Relaxed structures from a DFT study of an adlayer of HCOO on Rh(211)

They can include metastable forms and reference structures, such as a clean host or a free molecule. Learned potentials proposed many of the starting structures, and made any amorphous part.

A slab (C5H5O10Rh72), relaxed in rev-vdW-DF2 with the first 36 atoms held:
92
Lattice="10.4379 0 0 -2.0876 10.227 0 0 0 25" pbc="T T F"
Rh 9.394 0.852 6
Rh 7.307 2.557 6
Rh 5.219 4.261 6
Rh 3.131 5.966 6
Rh 1.044 7.67 6
Rh -1.044 9.375 6
Rh 3.479 0 6.778
Rh 1.392 1.704 6.778
Rh -0.696 3.409 6.778
Rh 7.654 5.114 6.778
Rh 5.567 6.818 6.778
Rh 3.479 8.523 6.778
Rh 5.915 0.852 7.556
Rh 3.827 2.557 7.556
Rh 1.74 4.261 7.556
Rh -0.348 5.966 7.556
Rh 8.002 7.67 7.556
Rh 5.915 9.375 7.556
Rh 0 0 8.334
Rh 8.35 1.704 8.334
Rh 6.263 3.409 8.334
Rh 4.175 5.114 8.334
Rh 2.088 6.818 8.334
Rh 0 8.523 8.334
Rh 2.436 0.852 9.112
Rh 0.348 2.557 9.112
Rh 8.698 4.261 9.112
Rh 6.611 5.966 9.112
Rh 4.523 7.67 9.112
Rh 2.436 9.375 9.112
Rh 6.959 0 9.89
Rh 4.871 1.704 9.89
Rh 2.783 3.409 9.89
Rh 0.696 5.114 9.89
Rh -1.392 6.818 9.89
Rh 6.959 8.523 9.89
Rh 9.386 0.844 10.641
Rh 7.298 2.546 10.645
Rh 5.211 4.252 10.646
Rh 3.122 5.955 10.645
Rh 1.037 7.66 10.641
Rh -1.053 9.364 10.647
Rh 1.369 1.695 11.429
Rh 9.724 3.387 11.423
Rh 7.649 5.089 11.429
Rh 5.544 6.807 11.429
Rh 3.461 8.501 11.423
Rh 1.387 10.203 11.429
Rh 5.902 0.838 12.232
Rh 3.831 2.561 12.205
Rh 1.728 4.246 12.232
Rh -0.359 5.953 12.211
Rh 8.008 7.676 12.22
Rh 5.905 9.361 12.211
Rh 0.01 0.003 13.003
Rh 8.345 1.7 12.972
Rh 6.263 3.417 13.006
Rh 4.184 5.115 13.006
Rh 2.084 6.812 12.972
Rh 0.001 8.533 13.004
Rh 2.434 0.851 13.685
Rh 6.613 5.969 13.683
Rh 0.336 2.542 13.765
Rh 8.681 4.244 13.763
Rh 4.51 7.65 13.763
Rh 2.424 9.361 13.765
Rh 6.994 0.05 14.436
Rh 4.875 1.711 14.449
Rh 2.789 3.414 14.449
Rh 0.738 5.158 14.436
Rh -1.396 6.835 14.442
Rh 6.976 8.522 14.442
O -0.228 2.179 15.753
O 8.467 3.652 15.764
O 3.973 7.322 15.764
O 2.181 8.735 15.753
C 9.236 2.791 16.281
C 2.975 7.903 16.281
O 7.302 0.058 16.483
O 4.795 1.945 16.494
O 3.034 3.382 16.495
O 0.684 5.462 16.483
O -1.117 6.849 16.482
O 6.934 8.798 16.482
C -0.191 6.194 17.037
C 6.106 9.574 17.037
C 3.937 2.691 17.051
H 9.028 2.54 17.34
H 2.771 7.649 17.34
H -0.135 6.269 18.14
H 6.169 9.643 18.141
H 3.983 2.748 18.155

A slab (C5H5O10Rh72), relaxed in rev-vdW-DF2 with the first 36 atoms held:
92
Lattice="10.4379 0 0 -2.0876 10.227 0 0 0 25" pbc="T T F"
Rh 9.394 0.852 6
Rh 7.307 2.557 6
Rh 5.219 4.261 6
Rh 3.131 5.966 6
Rh 1.044 7.67 6
Rh -1.044 9.375 6
Rh 3.479 0 6.778
Rh 1.392 1.704 6.778
Rh -0.696 3.409 6.778
Rh 7.654 5.114 6.778
Rh 5.567 6.818 6.778
Rh 3.479 8.523 6.778
Rh 5.915 0.852 7.556
Rh 3.827 2.557 7.556
Rh 1.74 4.261 7.556
Rh -0.348 5.966 7.556
Rh 8.002 7.67 7.556
Rh 5.915 9.375 7.556
Rh 0 0 8.334
Rh 8.35 1.704 8.334
Rh 6.263 3.409 8.334
Rh 4.175 5.114 8.334
Rh 2.088 6.818 8.334
Rh 0 8.523 8.334
Rh 2.436 0.852 9.112
Rh 0.348 2.557 9.112
Rh 8.698 4.261 9.112
Rh 6.611 5.966 9.112
Rh 4.523 7.67 9.112
Rh 2.436 9.375 9.112
Rh 6.959 0 9.89
Rh 4.871 1.704 9.89
Rh 2.783 3.409 9.89
Rh 0.696 5.114 9.89
Rh -1.392 6.818 9.89
Rh 6.959 8.523 9.89
Rh 7.298 2.55 10.645
Rh 3.125 5.953 10.648
Rh 1.034 7.663 10.641
Rh -1.051 9.366 10.65
Rh 9.387 0.841 10.651
Rh 5.209 4.254 10.65
Rh 1.393 1.679 11.413
Rh 9.731 3.394 11.39
Rh 7.625 5.105 11.423
Rh 5.554 6.801 11.447
Rh 3.463 8.503 11.42
Rh 1.375 10.207 11.455
Rh 5.906 0.838 12.212
Rh 3.836 2.545 12.222
Rh 1.749 4.261 12.209
Rh -0.346 5.963 12.198
Rh 8.01 7.661 12.221
Rh 5.909 9.361 12.223
Rh 10.426 0.005 13.015
Rh 8.361 1.718 13.015
Rh 6.276 3.417 13.007
Rh 4.173 5.1 13.008
Rh 2.083 6.812 12.97
Rh -0.005 8.533 12.994
Rh 0.32 2.562 13.665
Rh 8.701 4.248 13.681
Rh 4.492 7.664 13.743
Rh 2.418 0.843 13.766
Rh 6.617 5.949 13.768
Rh 2.424 9.363 13.758
Rh 7.006 0.042 14.434
Rh 4.916 1.745 14.441
Rh 2.756 3.391 14.444
Rh 0.696 5.093 14.435
Rh -1.345 6.826 14.435
Rh 6.963 8.512 14.446
O 3.88 7.26 15.713
O 2.027 0.601 15.815
O 6.386 5.68 15.837
O 2.174 8.766 15.755
C 2.927 7.884 16.259
O 2.401 2.776 16.387
O 6.671 7.877 16.385
O 6.929 0.254 16.49
O 5.177 1.7 16.492
O 0.752 5.44 16.473
O -1.044 6.828 16.486
C 2.117 1.564 16.629
C 6.429 6.659 16.638
C 6.073 1.001 17.048
C -0.105 6.184 17.034
H 2.725 7.622 17.317
H 1.914 1.318 17.689
H 6.241 6.416 17.701
H -0.02 6.283 18.134
H 6.114 1.048 18.153

A slab (C5H5O10Rh72), relaxed in rev-vdW-DF2 with the first 36 atoms held:
92
Lattice="10.4379 0 0 -2.0876 10.227 0 0 0 25" pbc="T T F"
Rh 9.394 0.852 6
Rh 7.307 2.557 6
Rh 5.219 4.261 6
Rh 3.131 5.966 6
Rh 1.044 7.67 6
Rh -1.044 9.375 6
Rh 3.479 0 6.778
Rh 1.392 1.704 6.778
Rh -0.696 3.409 6.778
Rh 7.654 5.114 6.778
Rh 5.567 6.818 6.778
Rh 3.479 8.523 6.778
Rh 5.915 0.852 7.556
Rh 3.827 2.557 7.556
Rh 1.74 4.261 7.556
Rh -0.348 5.966 7.556
Rh 8.002 7.67 7.556
Rh 5.915 9.375 7.556
Rh 0 0 8.334
Rh 8.35 1.704 8.334
Rh 6.263 3.409 8.334
Rh 4.175 5.114 8.334
Rh 2.088 6.818 8.334
Rh 0 8.523 8.334
Rh 2.436 0.852 9.112
Rh 0.348 2.557 9.112
Rh 8.698 4.261 9.112
Rh 6.611 5.966 9.112
Rh 4.523 7.67 9.112
Rh 2.436 9.375 9.112
Rh 6.959 0 9.89
Rh 4.871 1.704 9.89
Rh 2.783 3.409 9.89
Rh 0.696 5.114 9.89
Rh -1.392 6.818 9.89
Rh 6.959 8.523 9.89
Rh 9.388 0.843 10.643
Rh 7.301 2.549 10.644
Rh 5.208 4.254 10.643
Rh 3.124 5.956 10.648
Rh 1.034 7.657 10.652
Rh -1.05 9.366 10.65
Rh 1.369 1.691 11.429
Rh 9.738 3.388 11.413
Rh 7.631 5.108 11.412
Rh 3.466 8.501 11.421
Rh 1.388 10.204 11.423
Rh 5.547 6.799 11.459
Rh 5.904 0.84 12.225
Rh 3.831 2.554 12.199
Rh 1.746 4.248 12.221
Rh -0.344 5.974 12.206
Rh 7.99 7.677 12.223
Rh 5.901 9.361 12.21
Rh 0.012 0.008 13.005
Rh 8.354 1.712 12.996
Rh 6.274 3.409 12.997
Rh 4.179 5.115 12.996
Rh 2.072 6.806 12.991
Rh -0.006 8.522 13.017
Rh 8.688 4.248 13.649
Rh 2.438 0.845 13.687
Rh 0.341 2.535 13.77
Rh 6.601 5.955 13.766
Rh 4.501 7.659 13.766
Rh 2.42 9.366 13.758
Rh 6.986 0.057 14.432
Rh 4.883 1.714 14.44
Rh 2.817 3.421 14.438
Rh 0.675 5.088 14.442
Rh 9.035 6.796 14.446
Rh 6.987 8.578 14.439
O 2.152 8.754 15.741
O -0.003 2.274 15.84
O 6.434 5.512 15.818
O 3.944 7.342 15.763
C 2.937 7.916 16.274
O 0.362 4.457 16.39
O 8.475 6.355 16.389
O 7.263 0.082 16.48
O 4.929 2.072 16.47
O 3.151 3.484 16.479
O 6.931 8.869 16.483
C 0.094 3.246 16.645
C 7.351 5.824 16.633
C 4.104 2.852 17.024
C 6.092 9.638 17.036
H 2.712 7.65 17.325
H -0.083 3.006 17.712
H 7.147 5.596 17.698
H 4.223 2.997 18.115
H 6.166 9.729 18.137

A slab (C6H6O12Rh72), relaxed in rev-vdW-DF2 with the first 36 atoms held:
96
Lattice="10.4379 0 0 -2.0876 10.227 0 0 0 25" pbc="T T F"
Rh 9.394 0.852 6
Rh 7.307 2.557 6
Rh 5.219 4.261 6
Rh 3.131 5.966 6
Rh 1.044 7.67 6
Rh -1.044 9.375 6
Rh 3.479 0 6.778
Rh 1.392 1.704 6.778
Rh -0.696 3.409 6.778
Rh 7.654 5.114 6.778
Rh 5.567 6.818 6.778
Rh 3.479 8.523 6.778
Rh 5.915 0.852 7.556
Rh 3.827 2.557 7.556
Rh 1.74 4.261 7.556
Rh -0.348 5.966 7.556
Rh 8.002 7.67 7.556
Rh 5.915 9.375 7.556
Rh 0 0 8.334
Rh 8.35 1.704 8.334
Rh 6.263 3.409 8.334
Rh 4.175 5.114 8.334
Rh 2.088 6.818 8.334
Rh 0 8.523 8.334
Rh 2.436 0.852 9.112
Rh 0.348 2.557 9.112
Rh 8.698 4.261 9.112
Rh 6.611 5.966 9.112
Rh 4.523 7.67 9.112
Rh 2.436 9.375 9.112
Rh 6.959 0 9.89
Rh 4.871 1.704 9.89
Rh 2.783 3.409 9.89
Rh 0.696 5.114 9.89
Rh -1.392 6.818 9.89
Rh 6.959 8.523 9.89
Rh 9.391 0.845 10.639
Rh 7.299 2.551 10.642
Rh 5.215 4.254 10.639
Rh 3.123 5.96 10.642
Rh 1.04 7.663 10.639
Rh -1.052 9.369 10.642
Rh 9.725 3.387 11.424
Rh 5.55 6.796 11.424
Rh 1.374 10.205 11.424
Rh 1.376 1.685 11.453
Rh 7.639 5.094 11.453
Rh 3.463 8.503 11.453
Rh 5.905 0.835 12.227
Rh 3.815 2.544 12.209
Rh 1.73 4.244 12.228
Rh -0.36 5.953 12.209
Rh 7.993 7.653 12.228
Rh 5.902 9.362 12.209
Rh 0.001 0 12.985
Rh 8.345 1.7 12.968
Rh 6.263 3.409 12.985
Rh 4.17 5.11 12.969
Rh 2.088 6.818 12.986
Rh -0.005 8.518 12.969
Rh 2.427 0.839 13.758
Rh 0.34 2.55 13.759
Rh 8.69 4.248 13.758
Rh 6.602 5.959 13.76
Rh 4.515 7.657 13.758
Rh 2.427 9.368 13.76
Rh 6.988 0.044 14.442
Rh 4.918 1.749 14.436
Rh 2.813 3.453 14.443
Rh 0.742 5.157 14.437
Rh -1.363 6.862 14.443
Rh 7.005 8.566 14.437
O 2.207 0.247 15.75
O -0.228 2.181 15.737
O 8.465 3.651 15.748
O 6.038 5.594 15.739
O 4.293 7.064 15.749
O 1.864 9.005 15.74
C 9.233 2.788 16.265
C 5.062 6.203 16.267
C 0.889 9.614 16.268
O 7.311 0.082 16.482
O 4.832 1.978 16.488
O 3.139 3.495 16.481
O 0.645 5.374 16.491
O -1.047 6.892 16.483
O 6.916 8.792 16.489
C 4.011 2.768 17.04
C -0.179 6.16 17.042
C 6.095 9.581 17.041
H 9.02 2.53 17.32
H 4.852 5.95 17.324
H 0.68 9.362 17.326
H 4.065 2.831 18.144
H -0.133 6.216 18.147
H 6.147 9.643 18.145

A slab (C6H6O12Rh72), relaxed in rev-vdW-DF2 with the first 36 atoms held:
96
Lattice="10.4379 0 0 -2.0876 10.227 0 0 0 25" pbc="T T F"
Rh 9.394 0.852 6
Rh 7.307 2.557 6
Rh 5.219 4.261 6
Rh 3.131 5.966 6
Rh 1.044 7.67 6
Rh -1.044 9.375 6
Rh 3.479 0 6.778
Rh 1.392 1.704 6.778
Rh -0.696 3.409 6.778
Rh 7.654 5.114 6.778
Rh 5.567 6.818 6.778
Rh 3.479 8.523 6.778
Rh 5.915 0.852 7.556
Rh 3.827 2.557 7.556
Rh 1.74 4.261 7.556
Rh -0.348 5.966 7.556
Rh 8.002 7.67 7.556
Rh 5.915 9.375 7.556
Rh 0 0 8.334
Rh 8.35 1.704 8.334
Rh 6.263 3.409 8.334
Rh 4.175 5.114 8.334
Rh 2.088 6.818 8.334
Rh 0 8.523 8.334
Rh 2.436 0.852 9.112
Rh 0.348 2.557 9.112
Rh 8.698 4.261 9.112
Rh 6.611 5.966 9.112
Rh 4.523 7.67 9.112
Rh 2.436 9.375 9.112
Rh 6.959 0 9.89
Rh 4.871 1.704 9.89
Rh 2.783 3.409 9.89
Rh 0.696 5.114 9.89
Rh -1.392 6.818 9.89
Rh 6.959 8.523 9.89
Rh 9.386 0.847 10.644
Rh 7.303 2.549 10.647
Rh 5.217 4.254 10.638
Rh 3.123 5.961 10.644
Rh 1.04 7.663 10.647
Rh -1.046 9.368 10.638
Rh 1.376 1.684 11.418
Rh 9.725 3.396 11.444
Rh 5.551 6.797 11.418
Rh 3.463 8.509 11.444
Rh 7.641 5.091 11.45
Rh 1.378 10.204 11.45
Rh 5.903 0.86 12.219
Rh 3.813 2.544 12.207
Rh 1.725 4.252 12.219
Rh -0.359 5.974 12.219
Rh 7.988 7.657 12.207
Rh 5.9 9.365 12.219
Rh 8.343 1.695 13.001
Rh 6.273 3.411 12.989
Rh 4.172 5.108 12.961
Rh 2.08 6.809 13.001
Rh 0.011 8.525 12.989
Rh 8.347 10.221 12.961
Rh 0.348 2.522 13.74
Rh 4.523 7.636 13.74
Rh 2.426 0.84 13.754
Rh 8.694 4.262 13.763
Rh 6.601 5.953 13.754
Rh 2.432 9.376 13.763
Rh 6.958 0.005 14.444
Rh 4.902 1.774 14.437
Rh 2.815 3.47 14.428
Rh 0.695 5.118 14.444
Rh -1.36 6.887 14.437
Rh 6.991 8.583 14.428
O 1.895 0.474 15.749
O 0.073 1.838 15.709
O 6.07 5.588 15.749
O 4.248 6.952 15.709
O 8.506 3.939 15.816
O 2.243 9.053 15.816
C 0.874 1.026 16.253
C 5.049 6.139 16.253
O 0.14 4.706 16.385
O 4.316 9.819 16.385
O 4.806 2.027 16.49
O 3.064 3.485 16.485
O -1.457 7.141 16.49
O 7.24 8.598 16.485
C 9.44 4.2 16.627
C 3.177 9.314 16.627
C 3.955 2.778 17.045
C 8.131 7.892 17.045
H 0.65 0.764 17.306
H 4.826 5.878 17.306
H 9.234 3.963 17.687
H 2.971 9.076 17.687
H 3.994 2.829 18.151
H 8.17 7.942 18.151

A slab (C6H6O12Rh72), relaxed in rev-vdW-DF2 with the first 36 atoms held:
96
Lattice="10.4379 0 0 -2.0876 10.227 0 0 0 25" pbc="T T F"
Rh 9.394 0.852 6
Rh 7.307 2.557 6
Rh 5.219 4.261 6
Rh 3.131 5.966 6
Rh 1.044 7.67 6
Rh -1.044 9.375 6
Rh 3.479 0 6.778
Rh 1.392 1.704 6.778
Rh -0.696 3.409 6.778
Rh 7.654 5.114 6.778
Rh 5.567 6.818 6.778
Rh 3.479 8.523 6.778
Rh 5.915 0.852 7.556
Rh 3.827 2.557 7.556
Rh 1.74 4.261 7.556
Rh -0.348 5.966 7.556
Rh 8.002 7.67 7.556
Rh 5.915 9.375 7.556
Rh 0 0 8.334
Rh 8.35 1.704 8.334
Rh 6.263 3.409 8.334
Rh 4.175 5.114 8.334
Rh 2.088 6.818 8.334
Rh 0 8.523 8.334
Rh 2.436 0.852 9.112
Rh 0.348 2.557 9.112
Rh 8.698 4.261 9.112
Rh 6.611 5.966 9.112
Rh 4.523 7.67 9.112
Rh 2.436 9.375 9.112
Rh 6.959 0 9.89
Rh 4.871 1.704 9.89
Rh 2.783 3.409 9.89
Rh 0.696 5.114 9.89
Rh -1.392 6.818 9.89
Rh 6.959 8.523 9.89
Rh 9.394 0.845 10.63
Rh 7.299 2.549 10.637
Rh 5.211 4.256 10.637
Rh 3.123 5.957 10.639
Rh 1.02 7.661 10.68
Rh -1.047 9.359 10.663
Rh 1.375 1.686 11.449
Rh 9.738 3.388 11.41
Rh 7.634 5.106 11.404
Rh 5.546 6.795 11.447
Rh 3.465 8.499 11.419
Rh 1.391 10.207 11.444
Rh 5.914 0.846 12.216
Rh 3.821 2.543 12.207
Rh 1.74 4.244 12.216
Rh -0.343 5.972 12.216
Rh 7.981 7.67 12.221
Rh 5.904 9.357 12.198
Rh 10.424 0.015 12.976
Rh 8.354 1.709 12.977
Rh 6.274 3.41 12.982
Rh 4.168 5.109 12.975
Rh 2.085 6.801 12.992
Rh 0.027 8.551 13.051
Rh 8.682 4.251 13.641
Rh 6.585 5.933 13.749
Rh 2.44 0.879 13.762
Rh 0.321 2.547 13.767
Rh 4.515 7.643 13.753
Rh 2.493 9.38 13.757
Rh 7.014 0.066 14.427
Rh 4.923 1.744 14.435
Rh 2.828 3.453 14.438
Rh 0.683 5.09 14.438
Rh 6.972 8.57 14.425
Rh 8.947 6.693 14.524
O -0.276 8.38 15.164
O 2.031 0.309 15.761
O -0.112 2.328 15.829
O 6.306 5.402 15.77
O 4.055 7.316 15.77
O 2.363 8.837 15.795
C -0.316 9.339 16.015
C 3.114 7.962 16.314
O 0.375 4.483 16.392
O 7.099 9.015 16.447
O 7.391 0.178 16.465
O 4.875 1.993 16.48
O 3.096 3.407 16.489
O 8.317 6.218 16.453
C 0.04 3.286 16.64
C 7.182 5.684 16.634
C 4.012 2.728 17.039
H -0.598 9.062 17.044
C 6.281 9.81 17
H 2.926 7.733 17.382
H -0.152 3.052 17.705
H 6.93 5.428 17.683
H 4.063 2.785 18.144
H 6.437 9.997 18.081

A slab (C6H6O12Rh72), relaxed in rev-vdW-DF2 with the first 36 atoms held:
96
Lattice="10.4379 0 0 -2.0876 10.227 0 0 0 25" pbc="T T F"
Rh 9.394 0.852 6
Rh 7.307 2.557 6
Rh 5.219 4.261 6
Rh 3.131 5.966 6
Rh 1.044 7.67 6
Rh -1.044 9.375 6
Rh 3.479 0 6.778
Rh 1.392 1.704 6.778
Rh -0.696 3.409 6.778
Rh 7.654 5.114 6.778
Rh 5.567 6.818 6.778
Rh 3.479 8.523 6.778
Rh 5.915 0.852 7.556
Rh 3.827 2.557 7.556
Rh 1.74 4.261 7.556
Rh -0.348 5.966 7.556
Rh 8.002 7.67 7.556
Rh 5.915 9.375 7.556
Rh 0 0 8.334
Rh 8.35 1.704 8.334
Rh 6.263 3.409 8.334
Rh 4.175 5.114 8.334
Rh 2.088 6.818 8.334
Rh 0 8.523 8.334
Rh 2.436 0.852 9.112
Rh 0.348 2.557 9.112
Rh 8.698 4.261 9.112
Rh 6.611 5.966 9.112
Rh 4.523 7.67 9.112
Rh 2.436 9.375 9.112
Rh 6.959 0 9.89
Rh 4.871 1.704 9.89
Rh 2.783 3.409 9.89
Rh 0.696 5.114 9.89
Rh -1.392 6.818 9.89
Rh 6.959 8.523 9.89
Rh 7.305 2.55 10.627
Rh 5.209 4.25 10.636
Rh 3.127 5.96 10.638
Rh 1.034 7.66 10.639
Rh 9.386 0.834 10.658
Rh -1.065 9.369 10.673
Rh 1.392 1.688 11.444
Rh 9.727 3.393 11.442
Rh 7.637 5.09 11.421
Rh 5.56 6.794 11.417
Rh 3.457 8.508 11.421
Rh 1.373 10.203 11.419
Rh 5.905 0.829 12.198
Rh 3.824 2.546 12.223
Rh 1.735 4.258 12.209
Rh -0.368 5.948 12.231
Rh 7.99 7.649 12.219
Rh 5.921 9.374 12.23
Rh 6.257 3.395 12.948
Rh 0.036 0.044 13.026
Rh 8.337 1.716 12.97
Rh 4.175 5.123 12.988
Rh 2.089 6.815 12.99
Rh 0.005 8.508 12.978
Rh 6.585 5.935 13.748
Rh 4.514 7.66 13.672
Rh 2.431 9.337 13.749
Rh 2.494 0.85 13.763
Rh 0.361 2.6 13.753
Rh 8.67 4.25 13.76
Rh 6.958 0.002 14.428
Rh 4.928 1.756 14.429
Rh 2.832 3.452 14.443
Rh 0.717 5.163 14.446
Rh -1.358 6.851 14.445
Rh 6.849 8.416 14.525
O 8.052 10.144 15.13
O 8.075 3.844 15.729
O 6.278 5.249 15.71
O 2.355 0.26 15.789
O -0.045 2.06 15.752
O 1.961 8.967 15.757
C 10.104 0.866 15.99
C 7.062 4.408 16.237
C 1.013 9.603 16.3
O 7.04 0.362 16.466
O 5.25 1.761 16.485
O 2.715 3.656 16.488
O 0.956 5.099 16.491
O 8.907 7.026 16.51
O 6.849 8.002 16.581
H 9.792 0.589 17.012
C 6.186 1.107 17.03
C 1.84 4.383 17.045
C 7.879 7.484 17.096
H 6.829 4.13 17.284
H 0.814 9.354 17.361
H 6.271 1.2 18.131
H 1.855 4.398 18.151
H 7.887 7.416 18.203

A slab (C7H7O14Rh72), relaxed in rev-vdW-DF2 with the first 36 atoms held:
100
Lattice="10.4379 0 0 -2.0876 10.227 0 0 0 25" pbc="T T F"
Rh 9.394 0.852 6
Rh 7.307 2.557 6
Rh 5.219 4.261 6
Rh 3.131 5.966 6
Rh 1.044 7.67 6
Rh -1.044 9.375 6
Rh 3.479 0 6.778
Rh 1.392 1.704 6.778
Rh -0.696 3.409 6.778
Rh 7.654 5.114 6.778
Rh 5.567 6.818 6.778
Rh 3.479 8.523 6.778
Rh 5.915 0.852 7.556
Rh 3.827 2.557 7.556
Rh 1.74 4.261 7.556
Rh -0.348 5.966 7.556
Rh 8.002 7.67 7.556
Rh 5.915 9.375 7.556
Rh 0 0 8.334
Rh 8.35 1.704 8.334
Rh 6.263 3.409 8.334
Rh 4.175 5.114 8.334
Rh 2.088 6.818 8.334
Rh 0 8.523 8.334
Rh 2.436 0.852 9.112
Rh 0.348 2.557 9.112
Rh 8.698 4.261 9.112
Rh 6.611 5.966 9.112
Rh 4.523 7.67 9.112
Rh 2.436 9.375 9.112
Rh 6.959 0 9.89
Rh 4.871 1.704 9.89
Rh 2.783 3.409 9.89
Rh 0.696 5.114 9.89
Rh -1.392 6.818 9.89
Rh 6.959 8.523 9.89
Rh 9.38 0.846 10.649
Rh 5.212 4.256 10.627
Rh -1.049 9.369 10.618
Rh 7.305 2.535 10.661
Rh 3.119 5.96 10.652
Rh 1.042 7.644 10.667
Rh 1.376 1.685 11.429
Rh 9.726 3.407 11.435
Rh 7.636 5.091 11.419
Rh 5.55 6.797 11.437
Rh 3.463 8.516 11.436
Rh 1.371 10.204 11.415
Rh 5.902 0.848 12.205
Rh 3.807 2.534 12.22
Rh 1.739 4.246 12.211
Rh -0.355 5.96 12.234
Rh 7.981 7.648 12.195
Rh 5.91 9.367 12.232
Rh 8.385 1.751 13.001
Rh 6.244 3.41 12.957
Rh 4.18 5.089 12.964
Rh 2.122 6.859 13.016
Rh -0.018 8.524 12.951
Rh -2.081 10.208 12.951
Rh 2.411 0.83 13.742
Rh 0.375 2.557 13.735
Rh 6.586 5.938 13.749
Rh 4.56 7.672 13.74
Rh 2.409 9.426 13.747
Rh 8.681 4.317 13.753
Rh 4.905 1.779 14.437
Rh 2.821 3.414 14.442
Rh -1.356 6.89 14.431
Rh 6.996 8.542 14.428
Rh 0.628 5.042 14.53
Rh 4.802 10.142 14.519
O 8.289 1.426 15.101
O 2.032 6.569 15.128
O 2.08 0.24 15.723
O -0.068 1.961 15.721
O 4.108 7.17 15.733
O 8.146 4.028 15.78
O 6.324 5.388 15.752
O 1.836 9.143 15.775
C 9.239 1.494 15.959
C 2.972 6.721 15.987
C 7.134 4.582 16.294
C 0.809 9.68 16.276
O 5.153 1.7 16.506
O 2.569 3.447 16.504
O -1.364 7.226 16.487
O 7.325 8.675 16.472
O 0.574 4.545 16.568
O 4.412 10.091 16.586
H 9.018 1.109 16.969
H 2.739 6.442 17.029
C 8.237 8.003 17.034
C 5.806 0.787 17.096
C 1.528 3.889 17.075
H 0.601 9.432 17.336
H 6.928 4.333 17.354
H 8.314 8.11 18.135
H 5.759 0.803 18.204
H 1.455 3.691 18.163

A slab (C7H7O14Rh72), relaxed in rev-vdW-DF2 with the first 36 atoms held:
100
Lattice="10.4379 0 0 -2.0876 10.227 0 0 0 25" pbc="T T F"
Rh 9.394 0.852 6
Rh 7.307 2.557 6
Rh 5.219 4.261 6
Rh 3.131 5.966 6
Rh 1.044 7.67 6
Rh -1.044 9.375 6
Rh 3.479 0 6.778
Rh 1.392 1.704 6.778
Rh -0.696 3.409 6.778
Rh 7.654 5.114 6.778
Rh 5.567 6.818 6.778
Rh 3.479 8.523 6.778
Rh 5.915 0.852 7.556
Rh 3.827 2.557 7.556
Rh 1.74 4.261 7.556
Rh -0.348 5.966 7.556
Rh 8.002 7.67 7.556
Rh 5.915 9.375 7.556
Rh 0 0 8.334
Rh 8.35 1.704 8.334
Rh 6.263 3.409 8.334
Rh 4.175 5.114 8.334
Rh 2.088 6.818 8.334
Rh 0 8.523 8.334
Rh 2.436 0.852 9.112
Rh 0.348 2.557 9.112
Rh 8.698 4.261 9.112
Rh 6.611 5.966 9.112
Rh 4.523 7.67 9.112
Rh 2.436 9.375 9.112
Rh 6.959 0 9.89
Rh 4.871 1.704 9.89
Rh 2.783 3.409 9.89
Rh 0.696 5.114 9.89
Rh -1.392 6.818 9.89
Rh 6.959 8.523 9.89
Rh 7.305 2.549 10.619
Rh 5.21 4.256 10.627
Rh 9.39 0.838 10.652
Rh 3.118 5.961 10.655
Rh 1.039 7.648 10.665
Rh -1.061 9.367 10.659
Rh 1.389 1.687 11.435
Rh 9.726 3.395 11.431
Rh 7.637 5.089 11.418
Rh 5.553 6.798 11.433
Rh 3.463 8.514 11.438
Rh 1.372 10.203 11.417
Rh 5.914 0.84 12.187
Rh 3.817 2.552 12.214
Rh 1.733 4.249 12.212
Rh -0.368 5.946 12.241
Rh 7.991 7.641 12.211
Rh 5.913 9.362 12.232
Rh 6.254 3.395 12.93
Rh 0.034 0.031 12.998
Rh 8.34 1.717 12.959
Rh 4.184 5.102 12.969
Rh 2.107 6.855 13.015
Rh -0.001 8.521 12.978
Rh 2.475 0.863 13.748
Rh 0.338 2.578 13.739
Rh 6.596 5.924 13.745
Rh 4.545 7.672 13.738
Rh 2.436 9.418 13.748
Rh 8.666 4.249 13.751
Rh 6.985 0.047 14.423
Rh 4.936 1.79 14.42
Rh 2.824 3.432 14.442
Rh -1.364 6.857 14.442
Rh 0.621 5.042 14.527
Rh 6.884 8.423 14.522
O 1.99 6.617 15.14
O 8.108 10.081 15.103
O -0.131 2.001 15.723
O 8.074 3.814 15.717
O 6.301 5.246 15.71
O 4.09 7.163 15.725
O 2.309 0.385 15.797
O 2.015 9.226 15.822
C 10.07 0.8 15.96
C 2.946 6.737 15.986
C 7.077 4.396 16.233
C 1.033 9.819 16.349
O 7.039 0.391 16.466
O 5.278 1.828 16.479
O 2.568 3.471 16.504
O 8.942 7.032 16.511
O 0.572 4.566 16.567
O 6.885 8.008 16.582
H 9.733 0.507 16.969
C 6.202 1.157 17.025
H 2.721 6.452 17.029
C 1.527 3.917 17.076
C 7.915 7.492 17.097
H 6.85 4.127 17.283
H 0.867 9.625 17.428
H 6.29 1.252 18.126
H 1.46 3.727 18.166
H 7.926 7.43 18.205
